Relaxed structures from a DFT study of these cases:
- HfCl4 adsorbed on a full inhibitor layer of 1,2,4-triazole (bound by triazole + OH* → C2H2N3* + H2O; 3.4 per nm²) on amorphous SiO2 with 4.1 OH per nm²
- the reaction [C2H2N3]* + HfCl4 → Cl* + [C2H2N3]HfCl3 at a full inhibitor layer of 1,2,4-triazole (bound by triazole + OH* → C2H2N3* + H2O; 3.4 per nm²) on amorphous SiO2 with 4.1 OH per nm²
- the reaction O-H* + HfCl4 → O-HfCl3* + HCl at a full inhibitor layer of 1,2,4-triazole (bound by triazole + OH* → C2H2N3* + H2O; 3.4 per nm²) on amorphous SiO2 with 4.1 OH per nm²
- HfCl4 adsorbed on a full inhibitor layer of 1,2,4-triazole (bound by triazole + OH* → C2H2N3* + H2O; 3.4 per nm²), less one molecule per cell, on amorphous SiO2 with 4.1 OH per nm²
- the reaction O-H* + HfCl4 → O-HfCl3* + HCl at a full inhibitor layer of 1,2,4-triazole (bound by triazole + OH* → C2H2N3* + H2O; 3.4 per nm²), less one molecule per cell, on amorphous SiO2 with 4.1 OH per nm²
- the reaction [C2H2N3]* + HfCl4 → Cl* + [C2H2N3]HfCl3 at a full inhibitor layer of 1,2,4-triazole (bound by triazole + OH* → C2H2N3* + H2O; 3.4 per nm²), less one molecule per cell, on amorphous SiO2 with 4.1 OH per nm²

They can include metastable forms and reference structures, such as a clean host or a free molecule. Learned potentials proposed many of the starting structures, and made any amorphous part.

A slab (C10Cl4H17HfN15O55Si29), relaxed in r2SCAN+rVV10 with the first 34 atoms held:
131
Lattice="12.0481 0 0 -0.1842 12.0409 0 0 0 27.5" pbc="T T F"
H 6.495 8.504 6
H 1.397 2.37 6.221
H 5.891 4.253 6.189
H 11.44 11.547 6.235
O 0.269 11.591 6.618
O 0.771 2.226 6.933
O 8.161 3.645 7.092
H 10.633 4.226 7.212
Si 6.606 3.958 7.436
Si 6.571 8.685 7.449
Si 0.771 0.764 7.654
O 7.192 10.182 7.743
H 2.94 4.14 7.884
Si 9.444 3.98 8.027
O 5.941 2.668 8.148
O 7.549 7.546 8.092
O 5.076 8.57 8.086
O 2.237 0.405 8.21
O 6.488 5.182 8.481
O 9.145 0.083 8.704
O 11.695 0.874 8.784
O 9.067 5.368 8.81
O 3.884 10.753 8.875
O 9.703 2.679 8.951
Si 7.654 6.183 8.968
Si 7.948 10.878 9
Si 3.326 0.06 9.347
Si 10.2 1.178 9.301
Si 4.285 9.267 9.312
O 8.806 9.659 9.647
O 2.968 8.441 9.835
O 6.863 11.426 10.101
O 5.329 9.28 10.562
O 2.308 11.819 10.685
Si 3.008 4.307 9.333
O 3.024 5.901 9.469
Si 5.35 2.516 9.649
O 4.471 1.161 9.659
O 4.37 3.741 9.989
O 1.794 3.633 10.172
O 7.332 6.456 10.523
Si 2.867 7.028 10.585
O 6.556 2.631 10.725
O 10.329 1.096 10.91
Si 9.236 9.48 11.198
O 1.419 6.803 11.291
O 10.72 10.02 11.445
O 11.737 3.269 11.57
O 4.147 7.041 11.59
O 9.042 3.174 11.748
Si 1.305 3.332 11.69
O 9.037 7.977 11.745
Si 7.124 11.477 11.71
Si 10.452 2.366 11.925
Si 4.996 8.4 11.935
Si 7.587 2.476 11.95
Si 7.706 7.065 11.963
Si 2.009 0.306 12.136
O 7.874 0.887 12.104
O 8.23 10.383 12.071
O 1.988 1.944 12.215
O 0.312 11.868 12.355
O 6.449 7.955 12.514
O 1.676 4.6 12.674
Si 1.163 6.152 12.755
Si 11.382 10.672 12.777
O 5.935 11.154 12.764
O 4.009 9.243 12.899
O 8.106 5.909 13.009
O 2.763 11.616 13.236
O 10.699 1.865 13.437
O 7.007 2.937 13.388
O 11.683 6.156 13.351
O 0.178 9.426 13.372
O 1.881 7.236 13.747
O 10.208 11.333 13.703
Si 3.365 10.291 13.963
H 8.252 9.107 14.146
Si 10.132 0.728 14.429
Si 1.102 8.556 14.367
Si 5.904 11.382 14.388
Si 8.509 5.63 14.546
O 6.118 0.909 14.661
Si 7.257 2.057 14.739
O 8.955 4.09 14.761
O 8.665 1.264 14.871
Si 11.331 6.538 14.908
O 2.269 9.527 14.886
O 4.54 10.766 14.949
N 5.87 6.01 15.038
O 9.744 6.564 15.059
C 8.139 9.635 15.077
H 9.806 3.926 15.229
N 7.226 10.622 15.243
O 0.045 7.875 15.41
N 7.16 6.186 15.49
H 4.59 2.396 15.827
N 10.952 0.543 15.943
N 11.64 3.98 15.86
N 0 5.294 15.933
H 4.092 6.75 15.856
C 5.167 6.688 15.922
N -0.147 11.796 15.969
N 6.647 2.907 16.152
N 8.842 9.45 16.17
C 5.327 2.898 16.427
C 0.527 3.331 16.517
N 7.332 11.088 16.539
C 1.15 5.346 16.63
C 7.118 6.951 16.613
H 0.531 2.266 16.668
H 1.673 6.257 16.873
N 5.887 7.29 16.908
N 1.512 4.135 17.01
C 8.302 10.354 17.036
N 7.3 3.594 17.148
H 8.008 7.237 17.15
C 10.558 0.759 17.23
C 0.05 11.616 17.259
H 9.683 1.341 17.48
N 5.086 3.547 17.546
H 0.883 11.041 17.631
Cl 2.888 1.389 17.651
C 6.33 3.957 17.951
N 11.369 0.172 18.074
H 8.64 10.474 18.054
Hf 3.053 3.498 18.826
Cl 3.401 5.861 18.842
H 6.494 4.512 18.86
Cl 1.019 3.355 19.995
Cl 4.462 2.893 20.59

A slab (C10Cl4H17HfN15O55Si29), relaxed in r2SCAN+rVV10 with the first 34 atoms held:
131
Lattice="12.0481 0 0 -0.1842 12.0409 0 0 0 27.5" pbc="T T F"
H 6.495 8.504 6
H 1.397 2.37 6.221
H 5.891 4.253 6.189
H 11.44 11.547 6.235
O 0.269 11.591 6.618
O 0.771 2.226 6.933
O 8.161 3.645 7.092
H 10.633 4.226 7.212
Si 6.606 3.958 7.436
Si 6.571 8.685 7.449
Si 0.771 0.764 7.654
O 7.192 10.182 7.743
H 2.94 4.14 7.884
Si 9.444 3.98 8.027
O 5.941 2.668 8.148
O 7.549 7.546 8.092
O 5.076 8.57 8.086
O 2.237 0.405 8.21
O 6.488 5.182 8.481
O 9.145 0.083 8.704
O 11.695 0.874 8.784
O 9.067 5.368 8.81
O 3.884 10.753 8.875
O 9.703 2.679 8.951
Si 7.654 6.183 8.968
Si 7.948 10.878 9
Si 3.326 0.06 9.347
Si 10.2 1.178 9.301
Si 4.285 9.267 9.312
O 8.806 9.659 9.647
O 2.968 8.441 9.835
O 6.863 11.426 10.101
O 5.329 9.28 10.562
O 2.308 11.819 10.685
Si 3.007 4.301 9.333
O 3.026 5.897 9.471
O 4.474 1.16 9.661
Si 5.356 2.516 9.659
O 4.371 3.739 9.988
O 1.792 3.624 10.169
O 7.307 6.455 10.515
Si 2.866 7.027 10.58
O 6.536 2.639 10.772
O 10.331 1.085 10.903
Si 9.22 9.468 11.201
O 1.421 6.811 11.286
O 10.717 9.976 11.431
O 11.722 3.274 11.563
O 4.139 7.045 11.595
Si 1.289 3.329 11.685
O 9.024 7.96 11.732
Si 7.123 11.479 11.718
O 9.044 3.16 11.758
Si 10.453 2.348 11.924
Si 7.693 7.059 11.949
Si 4.991 8.4 11.932
Si 7.591 2.466 11.984
Si 1.988 0.3 12.127
O 7.898 0.882 12.081
O 8.209 10.362 12.081
O 1.955 1.935 12.218
O 0.298 11.833 12.314
O 6.438 7.943 12.513
O 1.663 4.597 12.663
Si 1.163 6.15 12.743
Si 11.415 10.606 12.748
O 5.943 11.229 12.811
O 4.034 9.259 12.911
O 8.079 5.896 12.986
O 2.733 11.61 13.231
O 11.675 6.204 13.304
O 0.252 9.376 13.308
O 10.752 1.783 13.403
O 7.06 2.883 13.461
O 10.26 11.217 13.726
O 1.907 7.196 13.758
Si 3.357 10.302 13.96
H 7.633 8.776 14.329
Si 10.207 0.638 14.397
Si 1.133 8.525 14.358
Si 5.887 11.44 14.44
O 9.191 4.052 14.548
Si 8.61 5.539 14.459
O 6.132 0.946 14.825
O 8.724 1.113 14.793
Si 7.368 1.993 14.802
Si 11.331 6.543 14.875
O 2.286 9.507 14.887
O 4.501 10.83 14.949
H 10.093 3.892 14.954
N 5.932 5.803 15.009
O 9.738 6.574 15.014
C 7.747 9.392 15.206
N 7.167 10.612 15.303
O 0.043 7.88 15.392
N 11.735 3.956 15.488
N 7.223 5.879 15.491
H 0.809 2.198 15.775
N 0.007 5.253 15.82
N 0.087 11.894 15.82
N 11.114 0.525 15.874
C 0.734 3.266 15.902
C 5.217 6.247 16.01
H 4.141 6.309 15.971
N 7.222 2.832 16.322
N 8.43 9.1 16.289
C 1.233 5.232 16.406
N 1.71 4.011 16.475
N 7.477 11.132 16.543
H 5.103 3.031 16.63
C 7.196 6.366 16.742
H 1.712 6.124 16.779
C 6.101 3.152 17.026
N 8.314 3.084 17.122
N 5.95 6.609 17.106
C 8.226 10.193 17.076
C 0.479 11.908 17.081
C 10.881 0.882 17.163
H 8.071 6.554 17.34
H 1.409 11.453 17.389
H 9.997 1.434 17.451
Cl 4.614 9.34 17.746
N 11.861 0.485 17.943
H 8.637 10.293 18.07
C 7.763 3.543 18.228
N 6.406 3.613 18.216
Cl 3.523 5.838 18.937
H 8.362 3.838 19.077
Hf 5.131 7.525 19.129
Cl 7.364 7.198 19.808
Cl 4.415 8.453 21.142

A slab (C10H17N15O55Si29), relaxed in r2SCAN+rVV10 with the first 34 atoms held:
126
Lattice="12.0481 0 0 -0.1842 12.0409 0 0 0 27.5" pbc="T T F"
H 6.495 8.504 6
H 1.397 2.37 6.221
H 5.891 4.253 6.189
H 11.44 11.547 6.235
O 0.269 11.591 6.618
O 0.771 2.226 6.933
O 8.161 3.645 7.092
H 10.633 4.226 7.212
Si 6.606 3.958 7.436
Si 6.571 8.685 7.449
Si 0.771 0.764 7.654
O 7.192 10.182 7.743
H 2.94 4.14 7.884
Si 9.444 3.98 8.027
O 5.941 2.668 8.148
O 7.549 7.546 8.092
O 5.076 8.57 8.086
O 2.237 0.405 8.21
O 6.488 5.182 8.481
O 9.145 0.083 8.704
O 11.695 0.874 8.784
O 9.067 5.368 8.81
O 3.884 10.753 8.875
O 9.703 2.679 8.951
Si 7.654 6.183 8.968
Si 7.948 10.878 9
Si 3.326 0.06 9.347
Si 10.2 1.178 9.301
Si 4.285 9.267 9.312
O 8.806 9.659 9.647
O 2.968 8.441 9.835
O 6.863 11.426 10.101
O 5.329 9.28 10.562
O 2.308 11.819 10.685
Si 3.004 4.306 9.334
O 3.019 5.9 9.475
O 4.472 1.161 9.66
Si 5.354 2.518 9.657
O 4.369 3.743 9.986
O 1.791 3.63 10.172
O 7.309 6.471 10.511
Si 2.864 7.03 10.587
O 6.534 2.64 10.768
O 10.327 1.087 10.905
Si 9.229 9.474 11.197
O 1.42 6.812 11.3
O 10.724 9.991 11.42
O 11.724 3.267 11.559
O 4.144 7.044 11.595
Si 1.291 3.33 11.687
O 9.028 7.972 11.741
Si 7.124 11.478 11.715
O 9.038 3.164 11.753
Si 10.447 2.356 11.921
Si 4.996 8.399 11.933
Si 7.587 2.468 11.981
Si 7.697 7.062 11.951
Si 2.003 0.307 12.129
O 7.89 0.882 12.082
O 8.226 10.377 12.076
O 1.974 1.943 12.217
O 0.307 11.857 12.313
O 6.444 7.951 12.519
O 1.651 4.597 12.673
Si 11.424 10.626 12.733
Si 1.148 6.148 12.756
O 5.948 11.201 12.806
O 4.022 9.255 12.902
O 8.1 5.885 12.962
O 2.744 11.612 13.236
O 11.658 6.199 13.319
O 0.269 9.396 13.283
O 10.732 1.808 13.411
O 7.056 2.873 13.459
O 10.278 11.24 13.719
O 1.89 7.195 13.772
Si 3.357 10.293 13.961
H 8.149 9.053 14.176
Si 1.121 8.535 14.348
Si 10.201 0.654 14.396
Si 5.891 11.405 14.434
Si 8.552 5.571 14.477
O 9.146 4.084 14.592
O 6.121 0.917 14.802
O 8.708 1.091 14.809
Si 7.349 1.974 14.793
N 5.891 5.703 14.892
Si 11.283 6.578 14.874
O 2.278 9.508 14.89
O 9.69 6.617 15.007
O 4.511 10.789 14.96
H 10.007 3.932 15.067
C 8.062 9.577 15.112
N 7.181 10.59 15.295
N 7.135 5.947 15.433
O 0.005 7.919 15.369
H 4.018 6.314 15.585
N 11.667 4.014 15.678
C 5.088 6.322 15.732
N 11.087 0.546 15.89
N -0.058 5.332 15.889
N 0.077 11.953 15.862
N 8.771 9.361 16.198
H 0.664 2.287 16.269
N 7.187 2.821 16.305
C 0.606 3.362 16.264
H 5.08 3.176 16.497
C 1.11 5.363 16.583
C 6.968 6.699 16.555
N 7.318 11.046 16.59
N 1.546 4.152 16.836
N 5.699 6.956 16.769
C 6.062 3.249 16.938
H 1.581 6.287 16.88
N 8.258 3.043 17.138
H 7.801 7.045 17.147
C 8.272 10.28 17.07
C 0.385 11.868 17.142
C 10.754 0.782 17.186
H 9.839 1.29 17.456
H 1.308 11.415 17.47
N 11.694 0.346 17.995
N 6.344 3.746 18.119
H 8.626 10.387 18.084
C 7.692 3.592 18.193
H 8.274 3.885 19.054

A slab (C10Cl4H17HfN15O55Si29), relaxed in r2SCAN+rVV10 with the first 34 atoms held:
131
Lattice="12.0481 0 0 -0.1842 12.0409 0 0 0 27.5" pbc="T T F"
H 6.495 8.504 6
H 1.397 2.37 6.221
H 5.891 4.253 6.189
H 11.44 11.547 6.235
O 0.269 11.591 6.618
O 0.771 2.226 6.933
O 8.161 3.645 7.092
H 10.633 4.226 7.212
Si 6.606 3.958 7.436
Si 6.571 8.685 7.449
Si 0.771 0.764 7.654
O 7.192 10.182 7.743
H 2.94 4.14 7.884
Si 9.444 3.98 8.027
O 5.941 2.668 8.148
O 7.549 7.546 8.092
O 5.076 8.57 8.086
O 2.237 0.405 8.21
O 6.488 5.182 8.481
O 9.145 0.083 8.704
O 11.695 0.874 8.784
O 9.067 5.368 8.81
O 3.884 10.753 8.875
O 9.703 2.679 8.951
Si 7.654 6.183 8.968
Si 7.948 10.878 9
Si 3.326 0.06 9.347
Si 10.2 1.178 9.301
Si 4.285 9.267 9.312
O 8.806 9.659 9.647
O 2.968 8.441 9.835
O 6.863 11.426 10.101
O 5.329 9.28 10.562
O 2.308 11.819 10.685
Si 3.001 4.305 9.329
O 3.019 5.898 9.466
O 4.477 1.161 9.663
Si 5.354 2.522 9.668
O 4.366 3.745 9.985
O 1.785 3.621 10.154
O 7.335 6.427 10.536
Si 2.852 7.029 10.576
O 6.498 2.653 10.832
O 10.275 1.076 10.907
O 1.387 6.842 11.24
Si 9.218 9.444 11.198
O 10.716 9.956 11.413
O 11.703 3.24 11.509
O 4.126 7.039 11.592
O 9.016 3.173 11.742
Si 1.265 3.341 11.667
Si 7.121 11.466 11.701
O 8.984 7.956 11.781
Si 10.423 2.358 11.903
Si 4.966 8.405 11.929
Si 7.573 2.487 12.032
Si 7.657 7.027 11.998
Si 1.972 0.323 12.115
O 8.256 10.405 12.063
O 7.806 0.884 12.158
O 1.961 1.962 12.215
O 0.258 11.905 12.233
O 6.415 7.966 12.511
O 1.58 4.639 12.619
Si 1.054 6.186 12.684
Si 11.408 10.663 12.694
O 5.913 11.053 12.702
O 3.956 9.242 12.885
O 7.934 5.875 13.108
O 11.545 6.311 13.158
O 2.67 11.598 13.239
O 0.286 9.474 13.259
O 10.659 1.844 13.406
O 7.201 2.942 13.568
O 1.802 7.205 13.725
O 10.263 11.29 13.675
Si 3.289 10.272 13.951
H 8.496 9.37 14.104
Si 1.056 8.546 14.327
Si 5.847 11.317 14.306
Si 10.211 0.68 14.409
O 6.105 0.861 14.484
Si 8.198 5.955 14.728
Si 11.142 6.638 14.724
Si 7.309 1.882 14.797
N 5.603 6.192 14.787
O 9.561 6.841 14.82
O 8.729 1.108 14.929
O 2.237 9.481 14.9
O 4.469 10.799 14.913
C 8.268 9.849 15.039
N 11.79 4.054 15.089
H 3.59 6.677 15.102
N 7.156 10.601 15.217
N 6.737 6.809 15.282
C 4.622 6.91 15.313
O -0.108 7.945 15.287
H 0.985 2.402 15.435
C 0.763 3.438 15.645
N 11.871 5.32 15.619
O 8.329 4.683 15.693
N 0.21 12.03 15.667
N 11.194 0.553 15.833
C 6.337 7.808 16.098
N 5.021 7.915 16.124
N 8.982 9.788 16.139
H 4.871 1.354 16.438
C 0.904 5.36 16.449
N 6.801 2.274 16.455
N 1.514 4.2 16.487
H 5.48 5.137 16.468
N 7.146 11.044 16.524
H 7.027 8.389 16.683
C 0.612 11.853 16.911
C 5.719 1.672 17.02
H 1.181 6.248 16.996
C 8.253 10.527 17.017
H 1.576 11.424 17.137
C 10.947 0.649 17.161
H 10.026 1.054 17.546
N 7.683 2.52 17.49
Cl 5.788 5.02 17.738
Hf 8.612 4.636 17.754
Cl 9.169 6.925 17.845
N 11.959 0.2 17.866
H 8.542 10.677 18.047
Cl 10.687 3.699 18.17
N 5.849 1.517 18.317
C 7.062 2.024 18.563
H 7.512 2.074 19.541
Cl 7.902 4.639 20.031

A slab (C10Cl3H16HfN15O55Si29), relaxed in r2SCAN+rVV10 with the first 34 atoms held:
129
Lattice="12.0481 0 0 -0.1842 12.0409 0 0 0 27.5" pbc="T T F"
H 6.495 8.504 6
H 1.397 2.37 6.221
H 5.891 4.253 6.189
H 11.44 11.547 6.235
O 0.269 11.591 6.618
O 0.771 2.226 6.933
O 8.161 3.645 7.092
H 10.633 4.226 7.212
Si 6.606 3.958 7.436
Si 6.571 8.685 7.449
Si 0.771 0.764 7.654
O 7.192 10.182 7.743
H 2.94 4.14 7.884
Si 9.444 3.98 8.027
O 5.941 2.668 8.148
O 7.549 7.546 8.092
O 5.076 8.57 8.086
O 2.237 0.405 8.21
O 6.488 5.182 8.481
O 9.145 0.083 8.704
O 11.695 0.874 8.784
O 9.067 5.368 8.81
O 3.884 10.753 8.875
O 9.703 2.679 8.951
Si 7.654 6.183 8.968
Si 7.948 10.878 9
Si 3.326 0.06 9.347
Si 10.2 1.178 9.301
Si 4.285 9.267 9.312
O 8.806 9.659 9.647
O 2.968 8.441 9.835
O 6.863 11.426 10.101
O 5.329 9.28 10.562
O 2.308 11.819 10.685
Si 3.001 4.307 9.332
O 3.01 5.9 9.469
O 4.475 1.163 9.664
Si 5.354 2.524 9.667
O 4.369 3.749 9.983
O 1.792 3.622 10.166
O 7.32 6.439 10.526
Si 2.856 7.029 10.584
O 6.505 2.658 10.826
O 10.284 1.075 10.907
Si 9.229 9.452 11.194
O 1.407 6.825 11.283
O 10.732 9.95 11.409
O 11.713 3.241 11.523
O 4.139 7.038 11.587
O 9.026 3.17 11.749
Si 1.276 3.332 11.679
Si 7.124 11.464 11.705
O 8.995 7.959 11.759
Si 10.434 2.353 11.907
Si 4.971 8.405 11.93
Si 7.579 2.487 12.026
Si 7.658 7.05 11.973
Si 1.985 0.314 12.121
O 7.808 0.886 12.15
O 8.266 10.408 12.064
O 1.967 1.95 12.22
O 0.278 11.879 12.253
O 6.427 7.986 12.506
O 1.603 4.611 12.652
Si 1.095 6.163 12.732
Si 11.43 10.632 12.701
O 5.93 11.068 12.733
O 3.962 9.242 12.883
O 7.947 5.89 13.068
O 11.592 6.258 13.236
O 2.699 11.602 13.242
O 0.302 9.43 13.255
O 10.679 1.825 13.404
O 7.199 2.931 13.563
O 10.281 11.257 13.679
O 1.843 7.186 13.765
Si 3.304 10.271 13.954
H 8.478 9.346 14.153
Si 1.087 8.532 14.343
Si 5.857 11.319 14.341
Si 10.223 0.652 14.395
O 6.095 0.863 14.559
Si 8.239 6.023 14.663
Si 7.326 1.873 14.789
N 5.653 6.202 14.842
Si 11.147 6.658 14.769
O 9.572 6.953 14.763
O 8.733 1.073 14.889
O 2.251 9.49 14.907
O 4.483 10.771 14.931
C 8.261 9.837 15.084
N 11.689 4.05 15.312
N 6.803 6.798 15.321
O -0.07 7.946 15.32
N 7.158 10.601 15.26
H 3.668 6.533 15.404
C 4.707 6.783 15.55
O 8.518 4.724 15.573
N 0.202 11.975 15.671
N 11.205 0.537 15.824
H 0.837 2.414 15.848
N 11.745 5.348 15.777
C 0.605 3.458 15.988
N 8.986 9.789 16.178
C 6.445 7.67 16.3
N 6.941 2.348 16.459
N 5.14 7.701 16.453
N 7.165 11.07 16.558
H 4.987 1.507 16.659
C 0.709 5.42 16.693
N 1.291 4.257 16.849
H 7.167 8.221 16.879
C 0.638 11.893 16.914
C 8.271 10.551 17.049
C 11.002 0.758 17.145
C 5.901 1.806 17.145
H 1.596 11.455 17.148
H 0.955 6.334 17.211
N 7.945 2.559 17.384
H 10.107 1.228 17.518
Hf 8.746 4.732 17.556
N 12.024 0.344 17.857
Cl 9.6 6.906 17.871
H 8.573 10.72 18.072
N 6.161 1.675 18.427
C 7.416 2.13 18.53
Cl 6.703 5.188 18.58
Cl 10.42 3.681 18.828
H 7.967 2.193 19.456

A slab (C10H17N15O55Si29), relaxed in r2SCAN+rVV10 with the first 34 atoms held:
126
Lattice="12.0481 0 0 -0.1842 12.0409 0 0 0 27.5" pbc="T T F"
H 6.495 8.504 6
H 1.397 2.37 6.221
H 5.891 4.253 6.189
H 11.44 11.547 6.235
O 0.269 11.591 6.618
O 0.771 2.226 6.933
O 8.161 3.645 7.092
H 10.633 4.226 7.212
Si 6.606 3.958 7.436
Si 6.571 8.685 7.449
Si 0.771 0.764 7.654
O 7.192 10.182 7.743
H 2.94 4.14 7.884
Si 9.444 3.98 8.027
O 5.941 2.668 8.148
O 7.549 7.546 8.092
O 5.076 8.57 8.086
O 2.237 0.405 8.21
O 6.488 5.182 8.481
O 9.145 0.083 8.704
O 11.695 0.874 8.784
O 9.067 5.368 8.81
O 3.884 10.753 8.875
O 9.703 2.679 8.951
Si 7.654 6.183 8.968
Si 7.948 10.878 9
Si 3.326 0.06 9.347
Si 10.2 1.178 9.301
Si 4.285 9.267 9.312
O 8.806 9.659 9.647
O 2.968 8.441 9.835
O 6.863 11.426 10.101
O 5.329 9.28 10.562
O 2.308 11.819 10.685
Si 3.003 4.306 9.333
O 3.002 5.9 9.483
O 4.471 1.164 9.662
Si 5.353 2.521 9.657
O 4.37 3.748 9.984
O 1.792 3.618 10.164
O 7.308 6.475 10.509
Si 2.857 7.032 10.595
O 6.537 2.646 10.767
O 10.329 1.094 10.907
Si 9.23 9.474 11.196
O 1.418 6.813 11.323
O 10.726 9.991 11.419
O 11.732 3.273 11.564
O 4.142 7.045 11.595
Si 1.301 3.327 11.683
O 9.027 7.973 11.744
Si 7.126 11.479 11.714
O 9.042 3.17 11.761
Si 10.453 2.363 11.923
Si 4.994 8.401 11.934
Si 7.589 2.473 11.98
Si 7.691 7.066 11.95
Si 2.007 0.308 12.13
O 7.887 0.886 12.081
O 8.235 10.385 12.076
O 1.982 1.942 12.215
O 0.31 11.86 12.308
O 6.444 7.96 12.518
O 1.68 4.588 12.667
Si 11.43 10.628 12.728
Si 1.168 6.134 12.779
O 5.952 11.191 12.802
O 4.018 9.254 12.902
O 8.077 5.881 12.961
O 2.751 11.615 13.235
O 0.278 9.396 13.271
O 10.738 1.821 13.415
O 11.693 6.137 13.383
O 7.059 2.876 13.459
O 10.296 11.248 13.725
O 1.905 7.195 13.784
Si 3.359 10.296 13.96
H 8.221 9.095 14.171
Si 1.128 8.538 14.341
Si 10.212 0.665 14.399
Si 5.894 11.395 14.43
Si 8.527 5.618 14.484
O 9.119 4.137 14.654
O 6.121 0.909 14.79
O 8.708 1.084 14.805
Si 7.347 1.965 14.785
N 5.866 5.84 14.917
Si 11.271 6.588 14.905
O 2.275 9.519 14.889
O 9.675 6.678 14.97
O 4.516 10.782 14.96
C 8.095 9.598 15.114
H 9.841 4.016 15.34
N 7.181 10.581 15.296
N 7.124 6.042 15.443
O 0.011 7.933 15.361
H 4.021 6.487 15.65
C 5.092 6.459 15.783
N 0.302 0.044 15.877
N 11.079 0.57 15.902
N 11.856 5.427 16.082
N 8.784 9.382 16.212
N 7.18 2.813 16.296
N 11.273 4.201 16.273
H 5.099 3.301 16.418
C 6.992 6.768 16.586
N 7.274 11.015 16.602
N 5.734 7.051 16.826
C 6.068 3.313 16.892
C 0.837 5.535 16.963
H 1.45 6.42 17.032
C 8.238 10.266 17.09
C 10.661 0.623 17.191
N 8.238 2.972 17.157
C 11.989 3.671 17.248
H 7.842 7.078 17.173
C 0.371 11.886 17.155
H 9.693 1.021 17.461
H 1.314 11.48 17.488
H 11.776 2.697 17.656
N 0.949 4.456 17.699
N 11.596 0.186 18.005
N 6.344 3.798 18.08
H 8.563 10.36 18.115
C 7.678 3.561 18.194
H 8.253 3.819 19.07

A slab (C10Cl4H17HfN15O55Si29), relaxed in r2SCAN+rVV10 with the first 34 atoms held:
131
Lattice="12.0481 0 0 -0.1842 12.0409 0 0 0 27.5" pbc="T T F"
H 6.495 8.504 6
H 1.397 2.37 6.221
H 5.891 4.253 6.189
H 11.44 11.547 6.235
O 0.269 11.591 6.618
O 0.771 2.226 6.933
O 8.161 3.645 7.092
H 10.633 4.226 7.212
Si 6.606 3.958 7.436
Si 6.571 8.685 7.449
Si 0.771 0.764 7.654
O 7.192 10.182 7.743
H 2.94 4.14 7.884
Si 9.444 3.98 8.027
O 5.941 2.668 8.148
O 7.549 7.546 8.092
O 5.076 8.57 8.086
O 2.237 0.405 8.21
O 6.488 5.182 8.481
O 9.145 0.083 8.704
O 11.695 0.874 8.784
O 9.067 5.368 8.81
O 3.884 10.753 8.875
O 9.703 2.679 8.951
Si 7.654 6.183 8.968
Si 7.948 10.878 9
Si 3.326 0.06 9.347
Si 10.2 1.178 9.301
Si 4.285 9.267 9.312
O 8.806 9.659 9.647
O 2.968 8.441 9.835
O 6.863 11.426 10.101
O 5.329 9.28 10.562
O 2.308 11.819 10.685
Si 2.994 4.3 9.339
O 2.976 5.894 9.497
O 4.47 1.164 9.663
Si 5.354 2.521 9.659
O 4.367 3.746 9.984
O 1.786 3.605 10.173
O 7.308 6.477 10.511
Si 2.848 7.034 10.603
O 6.542 2.636 10.766
O 10.317 1.083 10.906
Si 9.237 9.475 11.195
O 1.415 6.825 11.35
O 10.742 9.984 11.386
O 11.729 3.241 11.595
O 4.142 7.042 11.593
Si 1.296 3.319 11.695
O 9.038 7.97 11.727
Si 7.131 11.469 11.712
O 9.04 3.147 11.805
Si 7.693 7.085 11.948
Si 4.994 8.398 11.928
Si 10.449 2.325 11.955
Si 7.577 2.463 11.996
Si 2.015 0.313 12.126
O 7.875 0.876 12.108
O 8.246 10.386 12.079
O 2 1.944 12.232
O 0.325 11.857 12.285
O 6.446 7.979 12.512
O 1.671 4.587 12.671
Si 11.447 10.621 12.692
Si 1.16 6.128 12.799
O 5.939 11.178 12.781
O 3.999 9.25 12.887
O 8.077 5.909 12.968
O 0.306 9.39 13.233
O 2.758 11.63 13.248
O 10.739 1.748 13.427
O 11.683 6.126 13.412
O 6.997 2.873 13.458
O 10.323 11.224 13.688
O 1.891 7.184 13.815
Si 3.35 10.288 13.948
Si 1.12 8.542 14.335
Si 10.146 0.598 14.408
Si 5.92 11.321 14.411
Si 8.502 5.664 14.496
O 9.113 4.189 14.683
O 6.208 0.812 14.819
O 8.729 1.246 14.831
Si 7.307 2.001 14.803
N 5.831 5.826 14.778
Si 11.243 6.61 14.914
O 2.267 9.523 14.887
O 4.522 10.752 14.949
O 9.645 6.734 14.985
H 3.121 1.398 15.07
H 9.851 4.061 15.343
O -0.026 7.972 15.35
N 7.075 10.328 15.284
N 7.046 5.97 15.42
N 8.394 10.646 15.459
H 3.909 5.828 15.593
C 4.971 5.916 15.767
N 11.033 0.503 15.911
N 0.06 12 15.899
C 3.348 1.823 16.036
N 11.797 5.488 16.149
H 5.829 8.786 16.114
C 6.809 9.234 16.052
C 8.824 9.73 16.297
N 3.145 3.099 16.378
N 11.232 4.255 16.358
Cl 6.964 2.985 16.529
H 9.85 9.708 16.635
C 6.806 6.119 16.746
N 7.883 8.838 16.694
N 3.867 1.104 17.027
N 5.517 6.101 17.003
C 0.68 5.68 17.119
C 10.645 0.657 17.198
H 1.265 6.584 17.189
C 0.34 11.89 17.184
C 11.865 3.805 17.427
H 9.674 1.045 17.469
H 7.593 6.262 17.469
H 1.278 11.475 17.52
C 3.564 3.159 17.649
H 11.651 2.84 17.86
N 0.745 4.651 17.93
N 11.59 0.266 18.027
N 4.008 1.985 18.089
Cl 3.553 10.031 18.241
H 3.551 4.046 18.262
Cl 6.803 11.892 18.364
Hf 4.706 0.059 18.698
Cl 4.32 0.351 20.962
